Relaxed structures from a DFT study of these cases:
- a Ga vacancy near the interface of amorphous Al2O3 on amorphous InGaZnO4
- a Ga vacancy with added H near the interface of amorphous Al2O3 on amorphous InGaZnO4

They can include metastable forms and reference structures, such as a clean host or a free molecule. Learned potentials proposed many of the starting structures, and made any amorphous part.

A periodic cell (Al52Ga19In20O158Zn20, charge -2, net moment 1 μB), relaxed in r2SCAN:
269
Lattice="11 0 0 0 11 0 0 0 25.6374" pbc="T T T"
Ga 8.361 3.728 0.243
O 7.588 9.467 0.226
O 0.294 9.895 0.244
In 2.582 3.925 0.5
Zn 6.928 0.226 0.702
Zn 3.57 0.5 0.658
O 5.74 7.166 0.753
Ga 5.707 5.264 1.101
O 8.973 5.302 1.117
In 3.581 7.476 1.103
In 9.415 9.06 1.075
O 5.815 3.188 1.191
In 10.944 6.109 1.171
O 1.38 7.688 1.161
O 3.848 5.352 1.33
O 3.073 2.164 1.628
O 9.071 2.64 1.593
Zn 10.975 2.862 1.619
O 3.344 9.78 1.589
O 0.403 0.942 1.734
Zn 1.468 9.61 1.861
O 0.926 4.434 2.186
O 5.804 0.261 2.345
O 8.786 10.579 2.47
Ga 5.79 2.087 2.595
O 9.629 7.517 2.562
O 6.388 5.489 2.9
Zn 8.442 5.774 2.966
Ga 10.366 0.275 3.087
O 4.256 7.652 3.122
Ga 2.824 1.977 3.419
Zn 8.828 2.843 3.488
O 0.389 9.697 3.511
In 4.26 9.831 3.493
O 1.042 6.687 3.744
O 7.145 2.045 3.859
O 4.572 2.63 3.917
Zn 4.968 4.645 3.994
Ga 1.308 4.84 3.978
Ga 10.716 7.95 4.004
O 2.886 0.311 4.129
In 7.367 10.874 4.153
O 9.356 4.503 4.257
Zn 2.86 7.085 4.347
In 6.018 7.269 4.308
O 1.631 2.961 4.371
O 6.026 9.331 4.427
O 10.085 1.436 4.487
O 3.182 5.139 4.58
O 7.905 6.835 5.051
Zn 1.593 10.171 5.053
O 2.951 8.817 5.174
Ga 5.686 2.355 5.537
O 8.747 10.001 5.488
Zn 0.079 2.899 5.644
O 6.139 4.169 5.565
O 10.63 8.075 5.807
O 0.81 4.84 5.901
O 6.498 0.793 5.963
In 8.309 4.928 5.986
O 5.003 6.799 6.131
In 2.744 3.932 6.338
In 9.743 0.496 6.485
In 8.628 8.192 6.645
O 4.12 2.277 6.656
O 0.799 10.699 6.745
Zn 0.277 6.475 6.761
O 9.683 2.597 7.037
In 3.837 8.267 7.003
Zn 2.707 0.812 7.2
O 1.466 2.432 7.171
Zn 5.677 5.35 7.291
O 9.401 6.237 7.418
O 4.1 10.326 7.474
O 1.709 7.605 7.646
In 6.263 10.74 7.734
O 7.41 4.39 7.815
O 6.963 8.731 7.848
Ga 0.763 9.216 7.88
O 3.938 4.488 8.002
O 8.372 0.382 8.121
In 8.032 2.51 8.531
Ga 4.355 2.59 8.609
O 10.033 9.003 8.567
O 6.028 1.792 8.71
In 0.214 2.997 8.77
Zn 8.535 5.46 9.047
O 4.095 8.229 9.112
O 3.285 1.09 9.177
O 5.815 6.019 9.253
O 1.803 9.7 9.381
Ga 3.799 10.092 9.513
O 10.905 1.12 9.631
O 9.427 3.766 9.672
Ga 4.236 5.258 9.744
Zn 2.197 7.586 9.673
In 6.183 8.018 9.708
In 9.309 10.888 9.935
O 1.637 3.867 9.998
O 5.697 10.275 9.953
Ga 9.932 7.902 10.102
Zn 1.626 0.512 10.151
O 8.292 7.031 10.209
O 4.437 3.471 10.333
O 0.405 6.904 10.395
Zn 6.117 1.15 10.616
O 8.041 1.475 10.585
O 3.056 6.219 10.741
Ga 2.878 3.108 11.286
O 9.749 9.377 11.262
In 1.032 5.246 11.549
O 3.319 9.85 11.523
O 2.192 1.482 11.706
In 9.225 2.783 11.697
Zn 7.9 6.357 12.047
O 5.815 7.98 11.952
O 5.147 1.435 12.242
O 0.044 3.482 12.336
O 5.84 6.517 12.342
O 8.364 4.588 12.386
Zn 4.735 10.574 12.541
O 2.775 4.365 12.615
O 10.101 0.971 12.739
Zn 3.855 5.984 12.666
Ga 2.218 9.096 12.838
Ga 0.908 1.3 12.959
Ga 9.777 9.103 13.091
O 8.3 7.93 13.205
O 0.506 8.311 13.298
O 3.279 7.713 13.412
Ga 5.889 2.325 13.624
O 7.761 2.26 13.641
O 0.363 5.626 13.579
Ga 6.582 8.387 13.705
O 1.655 10.683 13.719
O 6.004 4.131 13.918
O 6.135 10.192 13.893
Al 7.906 4.116 14.011
Al 0.136 3.95 14.122
O 0.945 2.357 14.417
Al 0.555 7.017 14.569
O 9.585 10.053 14.633
In 9.353 1.205 14.761
O 9.485 3.644 14.861
O 7.609 5.623 14.998
O 4.03 5.729 15.102
Al 5.771 5.428 15.203
Al 3.605 7.507 15.191
O 5.732 7.554 15.151
O 5.349 1.562 15.279
O 3.219 9.336 15.432
Al 6.247 0.02 15.492
Al 1.856 10.474 15.452
O 1.937 6.811 15.595
O 10.181 7.317 15.621
O 3.089 3.392 15.846
O 0.725 4.267 15.974
Al 2.491 5.085 15.985
O 7.836 0.468 16.116
Al 1.469 2.498 16.132
Al 9.84 9.042 16.092
Al 8.582 6.598 16.155
O 2.267 0.913 16.33
O 8.157 8.388 16.319
Al 4.624 2.805 16.415
O 0.529 9.704 16.363
O 10.558 1.885 16.584
O 5.749 4.2 16.619
O 5.63 9.83 16.627
Al 9.821 3.59 16.71
Al 6.458 8.194 16.891
Al 3.99 9.415 17.023
O 8.054 2.926 17.247
O 9.044 5.188 17.176
O 4.066 7.67 17.205
O 6.907 6.438 17.36
Al 7.268 4.529 17.531
Al 7.913 1.246 17.718
O 2.541 5.296 17.779
O 4.33 1.982 17.924
O 2.865 10.202 18.003
O 1.602 2.603 18.056
Al 1.083 9.629 18.088
Al 2.692 1.052 18.202
Al 2.869 6.945 18.331
O 10.37 3.544 18.507
O 1.434 7.956 18.488
O 10.243 9.136 18.526
O 6.496 0.614 18.567
Al 10.895 1.804 18.615
Al 1.235 4.344 18.645
O 6.753 8.575 18.646
O 0.886 0.245 18.84
O 9.289 0.82 18.758
O 0.179 5.755 18.958
Al 7.28 6.901 19.127
Al 9.481 5.076 19.208
Al 10.774 7.469 19.241
O 7.504 4.813 19.295
O 9.019 6.893 19.314
Al 5.158 1.592 19.478
Al 6.373 10.091 19.613
Al 9.442 10.281 19.643
O 3.43 0.971 19.946
O 4.727 9.39 19.928
O 3.527 6.77 19.954
O 1.974 4.234 20.326
O 6.03 6.497 20.343
O 0.466 1.945 20.445
O 5.99 2.953 20.397
O 7.939 9.999 20.475
Al 0.937 0.221 20.732
Al 6.221 4.747 20.761
O 5.78 0.505 20.889
O 9.759 4.72 20.944
Al 4.925 7.848 20.867
O 2.057 9.786 20.857
Al 3.74 10.481 20.923
O 0.149 7.547 20.973
Al 2.986 5.516 21.055
O 10.39 10.422 21.088
Al 1.331 3.026 21.47
Al 6.604 1.862 21.737
O 4.416 4.653 21.675
Al 0.044 5.83 21.765
Al 1.694 8.176 21.792
O 6.205 8.607 21.941
O 1.804 6.264 22.126
O 3.572 8.182 22.084
Al 7.61 9.552 22.157
O 8.272 2.329 22.275
O 7.217 4.88 22.312
Al 8.915 4.202 22.445
O 1.018 0.465 22.54
O 2.72 2.47 22.501
O 0.436 3.974 22.623
O 3.93 10.941 22.723
Al 4.16 3.414 22.922
Al 10.625 10.21 22.873
O 9.811 6.01 23.04
O 9.103 9.051 22.989
O 7.136 0.066 23.148
O 5.64 2.45 23.113
Al 2.508 0.852 23.291
O 0.796 8.853 23.291
Al 6.602 5.751 23.746
Al 4.168 7.903 23.692
Al 5.399 10.784 23.739
Al 8.456 1.333 23.774
O 5.042 6.427 23.752
Al 9.28 7.462 23.792
O 9.967 0.453 24.164
O 9.322 3.709 24.22
Al 0.102 3.917 24.322
O 7.608 7.132 24.284
O 5.294 9.141 24.419
O 4.065 3.469 24.688
O 2.822 7.997 24.802
O 2.161 0.519 24.948
Al 5.729 2.653 25.029
Al 1.053 8.371 25.032
O 6.691 4.562 25.113
O 5.204 0.817 25.196
O 7.512 1.925 25.172
O 1.013 5.115 25.224
O 10.282 7.647 25.248
O 0.56 2.54 25.325
Al 6.549 8.194 25.253
Al 0.442 0.718 25.485

A periodic cell (Al52Ga19In20O158Zn20, charge -3), relaxed in r2SCAN:
269
Lattice="11 0 0 0 11 0 0 0 25.6374" pbc="T T T"
Ga 8.387 3.706 0.241
O 7.607 9.443 0.257
O 0.3 9.883 0.273
In 2.609 3.929 0.493
Zn 6.884 0.187 0.662
Zn 3.599 0.488 0.661
O 5.805 7.151 0.799
Ga 5.739 5.25 1.116
O 9.004 5.279 1.122
In 10.967 6.095 1.126
In 3.632 7.47 1.087
In 9.437 9.043 1.088
O 5.851 3.178 1.209
O 1.412 7.67 1.156
O 3.878 5.349 1.348
O 3.092 2.163 1.609
O 9.093 2.621 1.598
Zn 10.995 2.854 1.602
O 3.386 9.754 1.582
O 0.424 0.938 1.747
Zn 1.514 9.594 1.845
O 0.943 4.43 2.163
O 5.784 0.248 2.302
Ga 5.854 2.055 2.598
O 9.672 7.484 2.562
O 8.854 10.511 2.562
O 6.433 5.47 2.926
Zn 8.486 5.732 2.961
Ga 10.428 0.261 3.125
O 4.337 7.644 3.113
Ga 2.877 1.968 3.399
Zn 8.877 2.79 3.497
O 0.452 9.669 3.498
In 4.364 9.828 3.46
O 1.122 6.674 3.722
O 7.201 1.978 3.858
O 4.625 2.615 3.902
Ga 1.361 4.824 3.94
Zn 5.024 4.619 4.02
Ga 10.788 7.919 3.976
O 2.964 0.296 4.091
O 1.666 2.942 4.331
O 9.353 4.469 4.26
Zn 2.936 7.068 4.323
In 6.085 7.258 4.309
In 7.502 10.864 4.266
O 6.143 9.32 4.381
O 10.11 1.4 4.527
O 3.228 5.119 4.569
Zn 1.681 10.141 4.993
O 7.945 6.822 5.1
O 3.039 8.798 5.138
Ga 5.672 2.321 5.556
Zn 0.065 2.861 5.594
O 6.177 4.117 5.589
O 8.827 10.06 5.682
O 0.814 4.812 5.832
O 10.679 8.036 5.771
O 6.482 0.763 5.969
In 8.336 4.889 6.003
O 5.05 6.767 6.121
In 2.73 3.924 6.309
O 4.062 2.264 6.587
Zn 0.313 6.431 6.726
In 8.695 8.175 6.699
O 0.887 10.645 6.675
In 9.855 0.489 6.78
O 9.619 2.635 7.003
In 3.901 8.257 6.988
Zn 2.678 0.771 7.125
O 1.421 2.441 7.112
Zn 5.697 5.361 7.341
O 9.468 6.16 7.398
O 4.099 10.315 7.406
O 1.789 7.52 7.57
O 7.414 4.447 7.842
O 6.961 8.696 7.845
Ga 0.796 9.113 7.758
In 6.287 10.742 7.757
O 3.932 4.477 7.987
O 8.348 0.373 8.285
O 10.078 8.83 8.399
In 8.002 2.536 8.527
Ga 4.279 2.575 8.547
O 5.987 1.895 8.588
In 0.224 3.026 8.75
O 10.875 0.974 9.12
O 3.203 1.093 9.064
Zn 8.59 5.455 9.06
O 4.119 8.236 9.089
O 5.79 6.015 9.339
O 1.782 9.642 9.267
Ga 3.764 10.103 9.464
Zn 2.216 7.573 9.634
O 9.454 3.753 9.662
In 6.224 8.062 9.73
Ga 4.23 5.177 9.767
O 5.625 10.448 9.801
Zn 1.525 0.456 9.984
O 1.629 3.929 9.951
Ga 9.962 7.875 10.016
In 9.32 0.126 10.229
O 8.325 6.988 10.211
O 4.381 3.385 10.319
O 0.452 6.879 10.347
Zn 5.966 1.314 10.536
O 7.888 1.664 10.566
O 3.155 6.256 10.776
O 9.733 9.334 11.134
Ga 2.808 3.063 11.293
O 3.265 9.867 11.408
O 2.048 1.43 11.523
In 1.101 5.269 11.609
In 9.126 2.862 11.725
O 5.809 8.563 11.746
Zn 7.842 6.358 12.1
Zn 4.4 7.003 12.09
O 10.092 0.853 12.154
O 5.162 1.307 12.251
Zn 5.011 10.334 12.28
O 0.008 3.381 12.351
O 8.305 4.587 12.462
O 2.586 4.209 12.648
Ga 0.775 1.325 12.797
Ga 2.204 9.217 12.799
O 6 6.38 12.981
Ga 9.773 9.092 12.976
O 8.331 7.946 13.167
O 0.504 8.318 13.226
O 3.308 7.877 13.385
O 0.177 5.615 13.504
O 7.865 2.163 13.632
Ga 6.527 8.303 13.57
Ga 5.94 2.144 13.652
O 1.557 10.735 13.665
O 6.239 10.146 13.936
Al 0.072 3.924 14.102
O 6.042 3.916 14.058
Al 7.868 4.066 14.096
O 0.545 2.101 14.438
Al 0.5 6.999 14.482
O 9.602 10.15 14.474
Al 5.74 5.641 14.641
In 9.398 1.248 14.871
O 9.44 3.656 14.921
O 7.567 5.594 15.044
O 4.054 5.728 15.144
Al 3.58 7.493 15.168
O 5.686 7.642 15.183
O 5.381 1.476 15.317
O 3.091 9.336 15.439
Al 1.743 10.479 15.405
O 1.905 6.757 15.459
O 10.126 7.348 15.524
Al 6.283 10.943 15.518
O 3.062 3.305 15.801
O 0.765 4.215 15.807
Al 2.529 5.038 15.903
Al 9.757 9.076 15.908
Al 1.414 2.473 16.122
O 7.877 0.443 16.182
Al 8.539 6.615 16.155
O 2.16 0.878 16.329
O 8.13 8.43 16.29
Al 4.618 2.758 16.426
O 0.394 9.741 16.354
O 10.522 1.931 16.698
O 5.567 9.842 16.684
Al 9.775 3.631 16.755
O 5.654 4.058 16.887
Al 6.409 8.196 16.863
Al 3.907 9.427 16.995
O 9.104 5.262 17.209
O 3.974 7.681 17.187
O 8.085 2.981 17.276
O 6.938 6.474 17.376
Al 7.168 4.563 17.517
Al 7.908 1.299 17.749
O 2.387 5.309 17.723
O 4.255 1.853 17.901
O 2.792 10.17 18.03
O 1.589 2.61 18.057
Al 0.989 9.633 18.081
Al 2.631 1.021 18.202
Al 2.802 6.937 18.296
O 1.337 7.924 18.437
O 10.429 3.644 18.518
O 6.494 0.659 18.594
Al 10.887 1.844 18.634
O 6.744 8.598 18.638
Al 1.248 4.33 18.734
O 10.238 9.19 18.669
O 9.26 0.899 18.838
O 0.852 0.262 18.853
Al 7.285 6.933 19.115
Al 9.438 5.083 19.239
O 7.493 4.848 19.294
O 9.031 6.9 19.336
Al 10.745 7.534 19.323
O 0.247 5.752 19.416
Al 5.108 1.611 19.465
Al 6.362 10.116 19.586
Al 9.414 10.351 19.705
O 3.524 6.765 19.902
O 3.374 0.982 19.985
O 4.729 9.412 19.96
O 2.117 4.146 20.329
O 5.946 2.99 20.394
O 6.045 6.536 20.359
O 0.479 1.973 20.451
O 7.902 9.995 20.503
Al 0.932 0.243 20.741
Al 6.235 4.779 20.747
O 5.755 0.541 20.904
Al 4.911 7.857 20.858
O 2.043 9.789 20.885
Al 3.721 10.498 20.929
O 9.646 4.64 20.951
Al 2.996 5.527 21.034
O 0.068 7.703 21.048
O 10.352 10.523 21.149
Al 1.394 3.001 21.484
Al 10.991 5.854 21.556
Al 6.582 1.909 21.714
O 4.43 4.718 21.728
Al 1.666 8.182 21.806
O 1.743 6.27 22.015
O 6.159 8.605 22.019
O 3.557 8.123 22.086
Al 7.597 9.525 22.177
O 8.25 2.311 22.302
O 7.201 4.873 22.331
O 2.765 2.463 22.548
Al 8.903 4.192 22.47
O 1.034 0.489 22.559
O 0.448 3.931 22.592
O 3.928 10.904 22.743
Al 4.183 3.443 22.935
Al 10.63 10.222 22.89
O 9.84 6.01 22.962
O 9.107 9.046 23
O 5.653 2.465 23.124
O 7.144 0.018 23.191
Al 2.527 0.843 23.314
O 0.816 8.885 23.326
Al 4.199 7.918 23.686
Al 5.407 10.759 23.732
Al 8.437 1.282 23.77
Al 6.621 5.746 23.764
Al 9.323 7.442 23.757
O 5.077 6.454 23.854
O 9.969 0.443 24.193
O 9.345 3.743 24.233
Al 0.133 3.911 24.281
O 7.653 7.114 24.291
O 5.303 9.143 24.479
O 4.102 3.496 24.707
O 2.847 7.996 24.802
O 2.171 0.499 24.971
Al 5.753 2.657 25.03
Al 1.077 8.368 25.037
O 6.717 4.552 25.13
O 5.211 0.82 25.178
O 7.527 1.913 25.176
O 1.051 5.101 25.2
O 10.307 7.629 25.24
O 0.569 2.535 25.318
Al 6.575 8.164 25.254
Al 0.448 0.712 25.49

A periodic cell (Al52Ga19In20O158Zn20, charge -3), relaxed in r2SCAN:
269
Lattice="11 0 0 0 11 0 0 0 25.6374" pbc="T T T"
Ga 8.362 3.715 0.21
O 7.597 9.457 0.266
O 0.306 9.884 0.257
In 2.594 3.917 0.489
Zn 6.834 0.196 0.64
Zn 3.648 0.479 0.696
O 5.76 7.138 0.748
O 8.968 5.312 1.05
Ga 5.709 5.242 1.115
In 10.947 6.1 1.137
In 3.601 7.475 1.125
In 9.427 9.056 1.123
O 5.844 3.197 1.195
O 1.389 7.667 1.156
O 3.85 5.35 1.338
O 3.064 2.172 1.613
O 9.073 2.655 1.564
Zn 10.978 2.843 1.617
O 3.363 9.714 1.582
O 0.415 0.932 1.721
Zn 1.498 9.593 1.86
O 5.561 0.311 2.133
O 0.889 4.439 2.18
Ga 5.802 2.059 2.589
O 9.664 7.47 2.577
O 8.851 10.473 2.625
O 6.404 5.502 2.926
Zn 8.441 5.729 2.887
Ga 10.43 0.269 3.112
O 4.339 7.662 3.143
Ga 2.855 1.977 3.409
Zn 8.807 2.808 3.465
O 0.45 9.676 3.516
In 4.382 9.859 3.453
O 1.135 6.7 3.748
O 7.156 1.915 3.828
O 4.599 2.636 3.904
Ga 1.303 4.832 3.957
Ga 10.779 7.92 4.001
O 2.932 0.286 4.068
Zn 5.004 4.645 4.055
O 9.255 4.511 4.212
O 1.627 2.936 4.34
In 6.096 7.318 4.32
O 6.232 9.385 4.262
O 10.025 1.476 4.393
Zn 2.951 7.086 4.398
In 7.635 10.91 4.454
O 3.189 5.126 4.574
Zn 1.69 10.109 5.023
O 7.922 6.905 5.183
O 3.097 8.816 5.21
Ga 5.627 2.312 5.582
Zn 10.993 2.68 5.618
O 6.148 4.106 5.607
O 0.724 4.803 5.819
O 10.685 8.069 5.795
O 8.871 10.14 5.934
O 6.406 0.74 6.008
In 8.356 4.964 5.993
O 5.052 6.778 6.118
In 2.641 3.913 6.273
O 3.968 2.243 6.531
Zn 0.35 6.459 6.712
O 0.934 10.622 6.74
In 8.662 8.202 6.8
Zn 2.609 0.767 7.124
O 1.343 2.443 7.1
O 9.58 2.455 7.086
In 4 8.277 7.076
In 9.876 0.311 7.339
Zn 5.711 5.322 7.309
O 9.515 6.219 7.404
O 4.043 10.345 7.474
O 1.86 7.516 7.623
O 7.492 4.496 7.825
Ga 0.874 9.081 7.792
O 3.865 4.474 7.937
In 6.164 10.791 7.855
O 6.887 8.726 7.963
O 10.122 8.927 8.418
O 8.126 0.324 8.543
O 5.953 2.094 8.462
Ga 4.181 2.585 8.462
In 7.991 2.554 8.575
In 0.209 2.971 8.78
O 3.011 1.206 9.044
Zn 8.685 5.494 9.047
O 4.201 8.35 9.206
O 10.675 0.987 9.265
O 5.754 5.983 9.263
O 1.788 9.666 9.361
Ga 3.696 10.21 9.541
O 9.464 3.772 9.671
Ga 4.178 5.188 9.69
Zn 2.289 7.659 9.722
In 6.226 7.932 9.925
O 5.375 10.927 9.882
Zn 1.333 0.467 10.009
O 1.629 3.915 9.958
Ga 10.011 8.035 10.084
O 8.431 7.032 10.19
O 4.368 3.375 10.278
O 0.474 7.001 10.4
Zn 5.753 1.794 10.553
In 8.31 10.771 10.578
O 7.749 1.794 10.72
O 3.104 6.229 10.713
O 9.865 9.502 11.246
Ga 2.786 3.057 11.271
O 6.9 9.409 11.315
O 1.96 1.45 11.537
O 3.433 9.83 11.513
In 1.113 5.328 11.55
In 9.227 2.891 11.694
Zn 7.864 6.394 12.024
Zn 5.256 10.48 12.063
O 5.919 7.004 12.245
O 5.041 1.466 12.319
O 0.059 3.576 12.29
O 8.304 4.622 12.397
O 2.884 4.39 12.527
Zn 4.062 6.067 12.563
O 10.026 1.065 12.691
Ga 2.358 9.154 12.848
Ga 0.864 1.241 12.955
Ga 9.83 9.023 13.052
O 8.392 7.857 13.261
O 0.591 8.324 13.29
O 3.322 7.692 13.413
Ga 6.561 8.282 13.531
O 0.466 5.636 13.584
Ga 5.826 2.331 13.67
O 7.707 2.273 13.717
O 1.648 10.693 13.719
O 5.972 4.152 13.934
O 6.179 10.086 13.885
Al 7.875 4.113 14.022
Al 0.156 3.966 14.089
O 0.978 2.373 14.358
O 9.635 10.073 14.548
Al 0.623 7.04 14.556
In 9.302 1.214 14.743
O 9.507 3.662 14.822
O 7.615 5.588 15.039
O 4.031 5.708 15.134
Al 5.771 5.441 15.238
Al 3.639 7.485 15.191
O 5.757 7.512 15.15
O 5.362 1.53 15.325
O 3.194 9.315 15.431
Al 6.251 10.958 15.435
Al 1.839 10.458 15.453
O 1.962 6.814 15.626
O 10.211 7.317 15.571
O 3.096 3.372 15.849
O 0.733 4.253 15.964
Al 2.505 5.074 15.986
Al 9.84 9.045 15.985
O 7.841 0.419 16.106
Al 1.472 2.485 16.102
Al 8.62 6.597 16.129
O 2.252 0.897 16.327
O 8.2 8.38 16.328
Al 4.633 2.787 16.429
O 0.501 9.702 16.377
O 10.568 1.884 16.547
O 5.752 4.187 16.646
O 5.628 9.813 16.619
Al 9.851 3.597 16.678
Al 6.475 8.184 16.849
Al 3.987 9.406 17.009
O 8.079 2.92 17.21
O 9.081 5.195 17.172
O 4.078 7.665 17.209
O 6.926 6.434 17.362
Al 7.294 4.529 17.511
Al 7.918 1.237 17.687
O 2.546 5.28 17.784
O 4.316 1.973 17.94
O 1.601 2.591 18.048
O 2.865 10.188 18.003
Al 1.07 9.614 18.104
Al 2.685 1.038 18.198
Al 2.879 6.935 18.319
O 10.381 3.539 18.494
O 1.443 7.938 18.491
O 6.504 0.62 18.559
Al 10.903 1.801 18.603
Al 1.247 4.33 18.646
O 6.766 8.581 18.621
O 10.289 9.136 18.624
O 9.294 0.819 18.747
O 0.895 0.246 18.845
O 0.199 5.741 19.002
Al 7.299 6.917 19.106
Al 9.492 5.068 19.206
O 7.527 4.796 19.284
O 9.034 6.883 19.321
Al 10.787 7.464 19.266
Al 5.16 1.584 19.477
Al 6.387 10.093 19.588
Al 9.45 10.294 19.661
O 3.548 6.769 19.946
O 4.747 9.389 19.937
O 3.43 0.95 19.954
O 2.006 4.213 20.32
O 6.059 6.507 20.334
O 0.477 1.947 20.449
O 5.99 2.964 20.377
O 7.942 9.979 20.471
Al 0.94 0.224 20.738
Al 6.245 4.753 20.736
O 2.038 9.764 20.85
O 5.814 0.517 20.887
O 9.765 4.705 20.949
Al 4.94 7.843 20.867
Al 3.717 10.451 20.912
Al 3.002 5.512 21.039
O 0.147 7.539 21.002
O 10.378 10.464 21.119
Al 1.363 3.015 21.468
Al 6.615 1.888 21.712
O 4.434 4.663 21.665
Al 0.056 5.813 21.765
Al 1.697 8.161 21.799
O 6.205 8.605 21.967
O 1.822 6.253 22.115
O 3.58 8.181 22.083
Al 7.626 9.536 22.153
O 8.283 2.318 22.265
O 7.232 4.88 22.3
Al 8.918 4.185 22.437
O 2.747 2.462 22.509
O 1.05 0.456 22.551
O 0.468 3.97 22.616
O 3.937 10.916 22.698
Al 4.177 3.428 22.912
Al 10.639 10.209 22.886
O 9.119 9.037 22.989
O 5.665 2.482 23.09
O 9.834 5.998 23.053
O 7.163 0.038 23.154
Al 2.54 0.843 23.307
O 0.809 8.848 23.302
Al 6.613 5.747 23.736
O 5.053 6.423 23.742
Al 4.18 7.898 23.693
Al 5.414 10.755 23.69
Al 8.464 1.313 23.765
Al 9.296 7.454 23.796
O 9.983 0.446 24.167
O 9.341 3.685 24.2
Al 0.119 3.899 24.309
O 7.621 7.128 24.281
O 5.309 9.135 24.434
O 4.084 3.486 24.68
O 2.836 7.981 24.806
O 2.204 0.501 24.968
Al 5.745 2.663 25.005
Al 1.069 8.366 25.041
O 5.198 0.83 25.105
O 6.698 4.549 25.091
O 7.514 1.916 25.153
O 1.027 5.101 25.211
O 0.584 2.528 25.316
O 10.283 7.653 25.261
Al 6.567 8.182 25.261
Al 0.479 0.706 25.489
